Relaxed structures from a DFT study of these cases:
- an O vacancy near the interface of amorphous HfO2 on amorphous In3GaZn2O8
- an O vacancy with added F near the interface of amorphous HfO2 on amorphous In3GaZn2O8

They can include metastable forms and reference structures, such as a clean host or a free molecule. Learned potentials proposed many of the starting structures, and made any amorphous part.

A periodic cell (Ga10Hf40In30O159Zn20, charge +2), relaxed in HSE06:
259
Lattice="11 0 0 0 11 0 0 0 26.6804" pbc="T T T"
O 7.809 0.813 0.077
O 6.092 8.526 0.17
In 1.658 9.262 0.213
O 4.336 5.761 0.333
O 4.979 0.118 0.571
O 3.407 8.267 0.66
Ga 0.758 4.088 0.769
O 10.422 5.424 0.918
In 9.607 1.749 0.953
Zn 4.933 2 1.103
O 0.331 7.805 1.116
O 7.02 5.269 1.444
Zn 6.81 7.252 1.515
O 8.732 7.47 1.652
In 9.781 9.312 1.796
O 0.534 2.584 1.92
In 4.713 9.496 1.89
O 0.73 10.214 1.902
Zn 7.093 0.562 2.03
In 1.854 0.959 2.041
O 1.868 5.069 1.98
In 3.606 6.492 2.102
O 9.044 0.187 2.393
O 3.498 2.179 2.449
In 8.876 5.216 2.38
Ga 0.689 6.477 2.415
O 6.311 2.32 2.582
Zn 5.929 4.178 2.558
O 9.105 3.108 2.744
O 5.297 7.624 2.767
O 3.115 10.423 2.959
O 2.084 7.384 3.229
Zn 2.984 3.824 3.328
O 5.88 10.64 3.319
O 4.542 5.055 3.475
O 10.445 5.972 3.647
Zn 4.311 0.842 3.789
In 1.548 9.264 3.753
O 10.298 9.075 3.908
Zn 7.705 2.41 4.003
In 10.973 3.29 4.013
O 0.631 1.194 4.24
O 7.844 5.584 4.223
In 9.88 0.067 4.525
In 5.7 6.605 4.701
In 9.192 7.375 4.667
O 1.801 3.956 4.794
O 7.248 8.103 4.773
O 7.974 0.674 4.946
In 6.63 9.947 5.255
O 3.479 1.272 5.433
O 9.773 3.651 5.615
O 7.043 3.082 5.714
O 3.772 6.903 5.669
O 1.83 9.31 5.783
Ga 8.06 4.643 5.861
In 1.533 1.05 6.229
O 4.727 9.704 6.212
In 2.58 5.237 6.254
O 6.311 5.538 6.358
O 10.628 0.009 6.506
O 9.86 7.904 6.54
Ga 3.341 8.469 6.532
Ga 4.258 0.387 6.871
Zn 5.497 3.582 6.907
In 7.604 1.401 7.004
Zn 0.274 9.141 6.987
O 7.392 10.332 7.171
O 5.542 1.557 7.393
O 8.824 5.282 7.436
O 3.833 4.263 7.518
O 1 5.498 7.497
In 10.575 3.94 7.655
O 2.745 0.251 7.875
O 0.865 2.213 7.885
Ga 9.152 7.009 7.946
O 9.094 2.296 8.059
Zn 6.358 6.045 8.191
O 2.844 8.094 8.26
In 10.321 0.567 8.562
O 7.546 7.529 8.74
O 6.34 4.074 8.805
O 0.483 9.751 8.854
Zn 1.482 6.707 8.998
In 7.034 9.626 9.073
Zn 2.142 1.923 9.347
O 10.418 7.009 9.286
Zn 5.412 1.29 9.413
In 2.624 9.769 9.531
In 4.317 4.453 9.576
O 5.012 10.36 9.568
O 7.293 1.248 9.676
In 8.031 3.359 9.743
O 9.04 10.029 9.713
O 10.046 4.223 9.782
O 3.992 2.44 9.887
O 5.285 6.401 9.855
O 2.673 5.654 10.263
Ga 10.509 8.79 10.261
O 10.428 1.182 10.515
O 2.323 0.437 10.73
O 1.331 8.035 10.712
Ga 9.818 5.894 10.779
In 7.023 7.043 11.006
In 3.799 7.175 11.149
O 6.654 9.059 11.147
In 8.509 0.569 11.218
O 1.666 2.951 11.19
O 8.028 5.256 11.162
O 9.179 7.653 11.329
Ga 5.172 10.109 11.539
In 10.623 3.016 11.562
O 3.575 9.137 11.563
Zn 0.76 0.376 11.833
O 8.525 2.687 11.752
In 3.577 1.897 11.924
O 4.069 4.059 12.101
In 2.053 4.772 12.111
O 10.816 9.683 12.091
O 5.442 0.86 12.216
O 10.895 5.219 12.167
O 5.431 6.751 12.569
In 1.35 8.331 12.792
Zn 8.079 4.195 12.895
O 8.067 10.698 13.002
In 9.138 8.796 13.082
O 10.873 1.524 13.161
O 2.627 6.6 13.186
Ga 5.01 5.084 13.262
O 2.669 1.009 13.598
O 5.227 9.846 13.692
O 6.427 4.087 13.798
O 10.725 7.492 13.858
O 1.277 3.951 13.969
Zn 5.892 8.042 14.029
O 7.756 7.756 14.118
Hf 6.401 0.388 14.206
O 9.223 4.606 14.409
Hf -0.001 5.586 14.362
Zn 3.41 10.363 14.376
Zn 9.832 0.755 14.686
Hf 1.234 2.047 14.683
O 2.251 8.773 14.695
O 4.366 5.296 15.007
O 5.253 1.919 15.093
Hf 3.188 6.986 15.331
O 8.136 0.392 15.382
O 0.558 10.997 15.416
Zn 8.31 6.725 15.579
O 10.473 2.453 15.671
O 4.918 7.992 15.728
Hf 5.87 3.886 15.76
O 1.519 5.945 15.827
O 5.904 10.757 16.213
O 2.507 2.369 16.252
O 10.03 5.944 16.257
O 7.533 2.776 16.365
Hf 9.272 3.872 16.42
O 7.022 5.412 16.399
O 3.194 10.679 16.372
Hf 1.387 9.752 16.675
Hf 4.391 1.225 16.829
O 7.67 7.917 17.1
Hf 7.857 0.888 17.297
O 2.555 7.814 17.322
Hf 5.874 8.947 17.286
O 4.725 3.405 17.366
O 10.853 8.265 17.351
O 0.164 4.113 17.606
Hf 0.635 6.371 17.629
O 9.579 10.666 17.671
Hf 2.025 3.279 17.934
O 8.677 4.629 18.232
O 5.991 1.284 18.308
O 9.254 2.032 18.314
Hf 9.11 8.8 18.336
Hf 7.112 5.992 18.368
O 5.329 7.302 18.415
O 7.305 10.054 18.504
O 1.399 10.616 18.524
O 3.403 1.869 18.698
O 2.207 5.173 18.717
O 4.664 9.778 18.794
O 0.896 2.094 19.105
Hf 3.535 8.053 19.194
Hf 10.521 0.516 19.296
Hf 5.238 2.975 19.429
Hf 10.087 3.647 19.436
O 6.121 4.727 19.443
O 10.706 5.865 19.532
O 8.372 7.17 19.503
O 1.498 7.713 19.783
O 10.168 9.398 19.952
Hf 2.625 0.567 20.089
Hf 6.229 10.978 20.135
O 6.805 2.224 20.53
Hf 1.55 5.769 20.626
O 3.687 6.608 20.612
O 4.566 1.046 20.775
O 9.915 1.939 20.756
O 8.756 4.464 20.766
O 2.978 9.588 20.788
O 0.766 0.121 21.026
O 0.551 3.988 21.027
O 8.002 10.837 21.01
O 4.328 3.703 21.143
Hf 9.327 6.341 21.142
Hf 0.76 9.039 21.234
O 2.347 1.931 21.654
O 5.854 9.619 21.699
Hf 7.464 3.444 21.929
O 0.131 6.983 21.92
Hf 0.407 2.146 22.061
O 8.039 7.619 22.082
Hf 4.412 5.531 22.182
O 6.429 5.169 22.414
O 2.299 5.665 22.524
Hf 7.979 9.585 22.485
Hf 4.109 2.201 22.66
Hf 4.048 9.224 22.65
O 10.081 9.409 22.762
O 2.003 8.595 22.894
O 8.895 5.402 23.087
O 4.001 0.142 23.199
O 6.157 2.357 23.247
O 4.829 7.351 23.24
O 8.764 2.667 23.323
O 4.055 4.113 23.631
O 0.569 0.671 23.73
Hf 7.267 6.572 23.745
O 0.355 3.236 23.816
Hf 1.36 6.89 23.792
O 8.465 10.918 24.207
O 7.141 8.618 24.265
O 3.161 1.964 24.625
Hf 9.677 4.226 24.566
Hf 10.409 10.251 24.582
Hf 7.434 1.766 24.684
O 6.05 0.241 24.913
O 10.954 5.916 24.93
O 3.9 9.241 24.855
O 2.857 6.378 25.041
O 5.812 5.893 25.065
O 0.484 8.531 25.234
Hf 4.05 0.21 25.294
Hf 1.096 1.911 25.286
O 8.411 6.23 25.469
O 8.037 3.465 25.6
Hf 3.781 4.329 25.581
Hf 4.51 7.4 25.601
Hf 7.245 9.869 25.837
O 10.725 0.57 26.162
O 10.553 3.123 26.232
O 5.25 3.179 26.319
O 2.087 3.561 26.289
Zn 6.714 4.671 26.316
Hf 9.989 7.104 26.32
O 9.179 9.168 26.262
O 2.295 0.306 26.49

A periodic cell (Ga10Hf40In30O159Zn20), relaxed in HSE06:
259
Lattice="11 0 0 0 11 0 0 0 26.6804" pbc="T T T"
O 5.099 3.173 0.083
O 4.331 5.829 0.329
In 1.693 9.335 0.283
Ga 0.847 4.08 0.713
O 3.462 8.35 0.665
O 10.496 5.403 0.889
In 9.662 1.832 0.993
O 0.392 7.834 1.121
Zn 4.924 1.531 1.173
O 6.994 5.396 1.433
O 7.499 9.695 1.419
Zn 6.892 7.571 1.514
O 8.863 7.383 1.597
In 9.671 9.402 1.818
O 0.549 2.658 1.934
Zn 5.716 4.023 1.941
O 1.949 5.085 1.903
In 4.762 9.789 1.897
O 0.736 10.249 1.954
In 3.692 6.631 2.098
In 8.841 5.29 2.341
Zn 7.216 0.387 2.352
In 1.744 1.016 2.444
Ga 0.731 6.451 2.351
O 9.261 0.402 2.512
O 3.488 2.157 2.549
O 6.378 2.226 2.484
O 9.121 3.238 2.787
O 5.335 7.804 2.756
O 3.057 10.443 3.167
Zn 3.051 3.919 3.259
O 4.661 5.075 3.296
O 2.102 7.325 3.26
O 10.519 5.918 3.629
O 5.806 10.729 3.684
In 1.549 9.175 3.821
Zn 4.306 0.921 3.921
Zn 7.644 2.477 3.933
O 10.297 9.105 3.933
In 10.947 3.541 4.005
O 0.636 1.373 4.329
O 7.942 5.666 4.261
In 9.932 0.146 4.556
In 5.775 6.559 4.581
In 9.24 7.387 4.674
O 1.851 4.022 4.754
O 7.277 8.093 4.862
O 8.024 0.717 4.965
In 6.629 9.911 5.395
O 3.465 1.351 5.557
O 7.057 3.107 5.689
O 9.801 3.735 5.689
O 3.85 6.881 5.718
Ga 8.073 4.671 5.862
O 1.858 9.126 5.873
In 2.596 5.26 6.237
In 1.528 1.241 6.288
O 6.294 5.509 6.308
O 4.744 9.688 6.44
O 10.709 0.051 6.54
O 9.879 7.932 6.558
Ga 3.404 8.406 6.638
Ga 4.241 0.4 6.945
In 7.621 1.446 6.945
Zn 5.489 3.585 6.855
Zn 0.293 9.168 7.008
O 7.484 10.374 7.235
O 5.567 1.559 7.415
O 3.812 4.218 7.496
O 8.758 5.335 7.483
O 1.007 5.536 7.489
In 10.543 4.005 7.699
O 2.7 0.324 7.919
O 0.837 2.306 7.951
Ga 9.122 7.072 7.95
O 9.073 2.302 8.087
Zn 6.432 6.028 8.124
O 2.957 8.073 8.441
In 10.295 0.574 8.586
O 7.521 7.585 8.742
O 6.347 4.047 8.789
O 0.493 9.747 8.897
Zn 1.411 6.694 9.012
In 7.031 9.694 9.113
O 10.383 7.024 9.292
Zn 5.427 1.335 9.433
Zn 2.094 2.009 9.412
In 4.332 4.44 9.53
In 2.609 9.892 9.514
O 4.977 10.409 9.588
O 5.318 6.374 9.745
O 7.291 1.224 9.755
In 8.019 3.344 9.765
O 10.02 4.245 9.805
O 9.053 10.045 9.753
O 3.983 2.454 9.91
O 2.683 5.637 10.226
Ga 10.499 8.79 10.29
O 10.436 1.218 10.528
In 3.772 7.322 10.724
O 2.295 0.494 10.768
Ga 9.782 5.912 10.794
O 1.288 7.938 10.756
In 6.981 7.051 10.998
O 6.585 9.057 11.137
O 1.638 3.002 11.191
O 7.989 5.273 11.166
In 8.549 0.59 11.273
O 9.142 7.667 11.331
O 3.517 9.149 11.529
In 10.612 3.049 11.622
Ga 5.124 10.135 11.555
O 8.514 2.714 11.782
Zn 0.747 0.38 11.877
In 3.554 1.939 11.954
O 4.021 4.06 12.128
In 2.038 4.825 12.099
O 10.805 9.676 12.089
O 5.41 0.89 12.225
O 10.867 5.247 12.17
O 5.248 6.787 12.449
In 1.313 8.302 12.81
Zn 8.084 4.244 12.918
O 8.035 10.67 13.01
In 9.099 8.785 13.098
O 10.801 1.509 13.169
Ga 4.969 5.135 13.229
O 2.272 6.48 13.423
O 2.601 1.002 13.57
O 5.175 9.855 13.643
O 6.402 4.154 13.759
O 1.209 3.901 13.943
O 10.648 7.539 13.92
Zn 5.804 8.026 13.919
O 7.666 7.684 14.025
Hf 6.354 0.403 14.196
Zn 3.363 10.365 14.345
O 9.254 4.636 14.409
Hf 0.062 5.628 14.388
Zn 9.785 0.737 14.722
Hf 1.183 2.035 14.692
O 2.231 8.767 14.686
O 4.34 5.316 14.985
O 5.226 1.938 15.06
O 8.07 0.417 15.38
Hf 3.11 6.957 15.372
O 0.484 10.951 15.389
Zn 8.31 6.716 15.515
O 4.875 7.977 15.641
O 10.434 2.433 15.69
Hf 5.849 3.9 15.728
O 1.514 5.841 15.941
O 2.471 2.409 16.222
O 5.836 10.764 16.153
O 7.513 2.8 16.346
O 10.03 5.971 16.267
O 3.105 10.752 16.291
Hf 9.266 3.9 16.417
O 7.005 5.429 16.358
Hf 1.368 9.739 16.654
Hf 4.349 1.239 16.818
O 7.645 7.931 17.029
Hf 5.808 8.924 17.159
Hf 7.796 0.921 17.303
O 4.718 3.39 17.313
O 2.508 7.833 17.299
O 10.805 8.297 17.379
O 0.112 4.101 17.625
Hf 0.634 6.426 17.698
O 9.482 10.679 17.653
Hf 1.985 3.317 17.91
O 8.624 4.63 18.225
O 5.956 1.275 18.304
O 9.221 2.047 18.289
Hf 7.088 6.014 18.322
Hf 9.035 8.805 18.316
O 5.306 7.372 18.384
O 4.497 9.877 18.499
O 7.222 10.02 18.481
O 1.29 10.66 18.465
O 3.366 1.908 18.657
O 2.186 5.161 18.745
O 0.89 2.11 19.118
Hf 10.482 0.543 19.234
O 5.975 4.819 19.316
Hf 3.6 8.118 19.317
Hf 5.247 3.001 19.418
Hf 10.036 3.647 19.444
O 10.672 5.846 19.527
O 8.359 7.173 19.472
O 1.467 7.682 19.715
Hf 2.513 0.646 20.041
O 10.007 9.477 19.991
Hf 5.905 10.685 19.992
O 6.8 2.454 20.538
O 4.527 1.029 20.68
O 9.845 1.91 20.73
Hf 1.524 5.758 20.653
O 3.611 6.608 20.687
O 2.736 9.668 20.685
O 8.72 4.468 20.76
O 5.122 9.015 20.858
O 0.668 0.153 20.987
O 0.497 3.968 21.029
O 4.278 3.694 21.127
Hf 9.3 6.321 21.13
Hf 0.719 9.05 21.163
O 7.348 10.651 21.336
O 2.326 1.894 21.673
O 0.102 6.961 21.884
Hf 7.491 3.462 22.028
Hf 0.36 2.115 22.064
O 8.045 7.61 22.063
Hf 4.385 5.47 22.229
O 6.406 5.169 22.377
O 2.26 5.597 22.544
Hf 3.945 9.049 22.511
Hf 4.172 2.162 22.593
Hf 8.235 9.532 22.61
O 1.991 8.513 22.767
O 10.241 9.408 22.78
O 4.248 10.982 23.028
O 8.834 5.355 23.099
O 4.91 7.323 23.208
O 6.194 2.288 23.303
O 8.884 2.589 23.323
O 0.599 0.671 23.709
O 4.101 4.03 23.661
Hf 7.215 6.613 23.733
O 0.436 3.223 23.794
Hf 1.367 6.858 23.828
O 7.26 8.683 24.193
O 8.574 10.894 24.256
O 3.202 1.806 24.437
Hf 9.762 4.171 24.518
Hf 7.547 1.724 24.747
O 3.796 9.138 24.714
Hf 10.527 10.238 24.675
O 10.928 5.901 24.894
O 5.758 5.789 25.01
O 2.851 6.305 25.01
Hf 4.067 0.076 25.058
O 0.615 8.499 25.217
O 6.044 0.258 25.279
Hf 1.208 1.86 25.272
O 8.027 3.553 25.487
O 8.381 6.37 25.468
Hf 4.506 7.414 25.608
Hf 3.913 4.346 25.652
Hf 7.395 9.85 26.03
O 10.89 0.531 26.198
O 10.605 3.099 26.192
O 2.165 3.531 26.208
O 9.356 9.138 26.186
O 2.432 0.22 26.296
Zn 7.028 5.001 26.267
Hf 10.052 7.117 26.348
O 6.088 8.334 26.497
O 8.047 0.974 26.622

A periodic cell (Ga10Hf40In30O159Zn20), relaxed in HSE06:
259
Lattice="11 0 0 0 11 0 0 0 26.6804" pbc="T T T"
O 7.96 0.931 0.002
In 1.803 9.262 0.245
O 4.54 4.925 0.571
O 3.507 8.101 0.573
Ga 0.84 4.048 0.754
O 10.53 5.37 0.924
In 9.61 1.825 1
O 0.501 7.76 1.103
Zn 4.952 1.431 1.221
O 7.549 9.625 1.45
O 7.054 5.43 1.517
O 8.953 7.368 1.609
Zn 6.968 7.564 1.566
In 9.725 9.391 1.801
O 1.994 5.035 1.917
In 4.807 9.673 1.874
O 0.775 10.181 1.89
O 0.545 2.623 1.953
In 3.764 6.438 1.956
Zn 5.735 4.108 2.077
Zn 7.236 0.352 2.297
In 1.743 0.961 2.387
O 6.38 2.285 2.375
In 8.911 5.281 2.376
Ga 0.812 6.427 2.387
O 9.278 0.381 2.511
O 3.501 2.099 2.515
O 5.324 7.71 2.717
O 9.12 3.213 2.8
O 3.067 10.387 3.133
O 2.23 7.286 3.219
Zn 3.072 3.845 3.289
O 4.644 5.057 3.437
O 10.586 5.912 3.658
O 5.838 10.737 3.655
In 1.597 9.103 3.815
Zn 4.271 0.83 3.915
Zn 7.622 2.448 3.901
O 10.347 9.091 3.926
In 10.962 3.484 4.017
O 0.664 1.327 4.311
O 7.994 5.677 4.278
In 9.95 0.124 4.556
In 5.747 6.578 4.607
In 9.257 7.392 4.672
O 1.862 3.968 4.777
O 7.276 8.104 4.82
O 8.041 0.721 4.951
In 6.648 9.922 5.384
O 3.477 1.339 5.544
O 7.058 3.109 5.655
O 9.814 3.708 5.695
O 3.865 6.885 5.77
Ga 8.092 4.665 5.855
O 1.867 9.101 5.876
In 2.605 5.254 6.227
In 1.539 1.244 6.283
O 6.317 5.511 6.309
O 4.755 9.696 6.426
O 10.717 0.055 6.543
O 9.871 7.954 6.557
Ga 3.415 8.416 6.664
Zn 5.501 3.597 6.842
Ga 4.257 0.408 6.945
In 7.632 1.458 6.929
Zn 0.302 9.173 7.009
O 7.491 10.386 7.227
O 5.58 1.571 7.411
O 3.82 4.213 7.49
O 8.778 5.338 7.473
O 1.018 5.542 7.483
In 10.554 4.009 7.701
O 2.711 0.325 7.907
O 0.845 2.308 7.948
Ga 9.122 7.079 7.945
O 9.075 2.306 8.086
Zn 6.44 6.032 8.125
O 2.971 8.087 8.468
In 10.299 0.579 8.588
O 7.523 7.595 8.736
O 6.354 4.05 8.783
O 0.502 9.753 8.899
Zn 1.407 6.694 9.015
In 7.039 9.71 9.11
O 10.383 7.031 9.288
Zn 5.432 1.35 9.432
Zn 2.09 2.03 9.42
In 4.336 4.446 9.523
In 2.615 9.916 9.517
O 4.979 10.423 9.58
O 5.323 6.377 9.742
O 7.294 1.223 9.758
In 8.024 3.347 9.762
O 10.022 4.252 9.804
O 9.06 10.053 9.751
O 3.985 2.464 9.913
O 2.685 5.641 10.221
Ga 10.503 8.795 10.292
O 10.437 1.231 10.528
In 3.768 7.339 10.695
O 2.292 0.513 10.769
Ga 9.779 5.921 10.791
O 1.279 7.931 10.764
In 6.976 7.062 11.003
O 6.584 9.07 11.131
O 1.634 3.016 11.192
O 7.986 5.284 11.162
In 8.554 0.599 11.278
O 9.139 7.677 11.328
O 3.515 9.162 11.517
In 10.609 3.061 11.629
Ga 5.122 10.145 11.552
O 8.511 2.724 11.78
Zn 0.744 0.39 11.882
In 3.551 1.952 11.961
O 4.013 4.07 12.136
In 2.034 4.84 12.099
O 10.803 9.686 12.088
O 5.404 0.897 12.226
O 10.863 5.259 12.168
O 5.24 6.804 12.447
In 1.306 8.307 12.815
Zn 8.078 4.256 12.914
O 8.029 10.679 13.012
In 9.091 8.795 13.097
O 10.785 1.515 13.171
Ga 4.962 5.153 13.228
O 2.251 6.484 13.437
O 2.587 1.009 13.571
O 5.163 9.863 13.646
O 6.396 4.17 13.754
O 1.192 3.905 13.939
O 10.637 7.551 13.922
Zn 5.791 8.034 13.931
O 7.655 7.695 14.024
Hf 6.342 0.41 14.2
O 9.25 4.642 14.403
Hf 0.055 5.639 14.388
Zn 3.352 10.375 14.352
Zn 9.769 0.742 14.728
Hf 1.166 2.043 14.693
O 2.223 8.775 14.689
O 4.334 5.333 14.985
O 5.213 1.95 15.054
O 8.054 0.421 15.384
Hf 3.096 6.968 15.384
O 0.469 10.955 15.389
Zn 8.297 6.742 15.523
O 10.418 2.438 15.697
Hf 5.843 3.914 15.721
O 4.861 7.99 15.655
O 1.501 5.844 15.949
O 2.455 2.431 16.218
O 5.818 10.777 16.16
O 7.501 2.809 16.343
O 10.015 5.987 16.263
O 3.087 10.764 16.299
Hf 9.249 3.915 16.41
O 6.996 5.442 16.357
Hf 1.35 9.747 16.661
Hf 4.329 1.26 16.813
O 7.621 7.949 17.037
Hf 5.784 8.942 17.18
Hf 7.771 0.928 17.307
O 4.718 3.404 17.306
O 2.486 7.845 17.306
O 10.786 8.309 17.387
O 0.075 4.109 17.623
Hf 0.617 6.437 17.701
O 9.457 10.688 17.66
Hf 1.942 3.327 17.908
O 8.605 4.643 18.22
O 5.93 1.287 18.301
O 9.179 2.049 18.317
Hf 7.073 6.028 18.325
Hf 9.017 8.814 18.327
O 5.288 7.394 18.409
O 4.476 9.895 18.526
O 7.199 10.036 18.503
O 1.26 10.676 18.466
O 3.333 1.93 18.646
O 2.149 5.164 18.743
O 0.843 2.119 19.117
Hf 10.442 0.548 19.253
O 5.972 4.828 19.325
Hf 3.58 8.142 19.348
Hf 5.224 3.019 19.401
Hf 10.002 3.658 19.449
O 10.655 5.857 19.524
O 8.345 7.179 19.477
O 1.458 7.699 19.734
Hf 2.467 0.662 20.023
O 9.991 9.481 19.998
Hf 5.885 10.713 20.015
O 6.755 2.427 20.546
O 3.593 6.584 20.648
O 4.48 1.046 20.668
Hf 1.511 5.769 20.667
O 2.693 9.698 20.722
O 9.798 1.931 20.761
O 8.673 4.47 20.758
O 5.071 9.061 20.909
O 0.628 0.166 20.993
O 0.46 3.991 21.038
O 4.242 3.736 21.085
Hf 9.303 6.316 21.125
Hf 0.69 9.047 21.196
O 7.316 10.634 21.375
O 2.272 1.94 21.621
O 0.103 6.964 21.884
Hf 7.465 3.429 22.036
Hf 0.323 2.132 22.071
O 8.046 7.591 22.076
Hf 4.396 5.515 22.201
O 6.414 5.175 22.407
Hf 4.109 2.216 22.532
O 2.282 5.604 22.563
Hf 3.883 9.183 22.559
Hf 8.204 9.516 22.652
O 1.974 8.525 22.816
O 10.209 9.388 22.79
O 4.159 0.126 23.064
O 8.882 5.333 23.083
O 4.753 7.381 23.211
O 6.123 2.273 23.289
O 8.77 2.592 23.415
O 4.134 4.076 23.62
O 0.541 0.659 23.694
O 0.318 3.22 23.814
Hf 7.317 6.546 23.761
Hf 1.44 6.824 23.901
O 7.289 8.578 24.242
O 8.566 10.856 24.293
O 3.032 1.961 24.358
Hf 9.652 4.192 24.608
Hf 10.513 10.211 24.684
Hf 7.414 1.702 24.801
O 3.892 9.294 24.75
O 10.988 5.863 24.92
O 5.809 5.898 25.032
O 6.103 0.057 25.146
Hf 4.104 0.355 25.11
O 2.904 6.311 25.155
O 0.646 8.477 25.232
Hf 1.084 1.868 25.252
Hf 4.538 7.51 25.419
O 8.497 6.196 25.48
O 7.876 3.544 25.564
Hf 3.91 3.93 25.605
Hf 7.393 9.777 26.045
O 4.92 2.24 26.115
O 10.825 0.524 26.2
O 10.529 3.097 26.228
O 2.099 3.458 26.235
O 9.374 9.072 26.184
O 2.424 0.214 26.283
Zn 6.98 5.08 26.346
Hf 10.136 7.091 26.375
O 6.087 8.266 26.552
